Relaxed structures: In0.1875Ga0.8125As/In0.375Al0.625P on GaAs(001)

Each layer is strained to the substrate's lattice, and an alloy is one quasirandom cell.

A superlattice of the two layers (Al15As24Ga20In13P24), relaxed in r2SCAN:
96
Lattice="7.9917 0 0 0 7.9917 0 0 0 34.1631" pbc="T T T"
Ga 0 4.043 0.732
Ga 3.996 4.037 0.722
In 0 7.942 0.727
Ga 3.996 7.95 0.697
As 2.017 4.026 2.156
As 5.974 4.026 2.156
As 2.112 7.968 2.224
As 5.88 7.968 2.224
Ga 2.053 2.015 3.577
Ga 5.939 2.015 3.577
Ga 2.054 5.982 3.626
Ga 5.938 5.982 3.626
As 0 1.999 4.888
As 0 5.996 4.923
As 3.996 2.01 5.098
As 3.996 5.984 5.13
In 0 0.011 6.538
In 0 3.988 6.539
Ga 3.996 3.991 6.546
Ga 3.996 0.007 6.552
As 2.087 0.003 8.077
As 5.904 0.003 8.077
As 2.103 3.994 8.06
As 5.889 3.994 8.06
Ga 2.052 2.009 9.477
Ga 5.939 2.009 9.478
Ga 2.052 5.983 9.48
Ga 5.94 5.983 9.48
As 0 2.084 10.806
As 0 5.909 10.819
As 3.996 1.987 10.962
As 3.996 6.005 10.973
In 0 0.009 12.349
Ga 0 3.989 12.329
Ga 3.996 0.008 12.407
Ga 3.996 3.988 12.359
As 2.003 3.981 13.769
As 5.989 3.981 13.769
As 2.075 0.015 13.893
As 5.917 0.015 13.893
Ga 2.028 5.96 15.213
Ga 5.964 5.96 15.213
Ga 2.027 2.033 15.275
Ga 5.964 2.033 15.275
As 0 5.901 16.563
As 0 2.088 16.654
As 3.996 5.972 16.664
As 3.996 2.012 16.755
Al 0 4.039 18.116
Al 3.996 4.035 18.138
In 0 7.949 18.143
Al 3.996 7.946 18.121
P 1.995 4.104 19.437
P 5.997 4.104 19.437
P 2.116 7.885 19.549
P 5.875 7.885 19.549
In 2.035 2.031 20.911
In 5.956 2.031 20.911
Al 2.03 5.96 20.925
Al 5.962 5.96 20.925
P 0 5.988 22.195
P 3.996 5.874 22.312
P 0 1.992 22.367
P 3.996 2.102 22.484
In 0 4.032 23.825
Al 3.996 4.025 23.823
In 0 7.945 23.822
In 3.996 7.948 23.82
P 2.109 4.008 25.259
P 5.882 4.008 25.259
P 1.998 7.984 25.37
P 5.994 7.984 25.37
Al 2.03 2.03 26.619
Al 5.961 2.03 26.619
Al 2.031 5.966 26.61
Al 5.961 5.966 26.61
P 0 5.877 27.84
P 0 2.111 27.892
P 3.996 1.992 28.008
P 3.996 6.001 27.96
Al 0 4.026 29.299
Al 3.996 4.026 29.29
In 0 7.961 29.283
Al 3.996 7.961 29.33
P 2.01 4.096 30.604
P 5.982 4.096 30.604
P 2.087 7.896 30.726
P 5.905 7.896 30.726
In 2.026 2.039 32.092
In 5.966 2.039 32.092
Al 2.023 5.956 32.085
Al 5.969 5.956 32.085
P 0 5.891 33.378
P 3.996 5.971 33.466
P 0 2.101 33.573
P 3.996 2.01 33.655
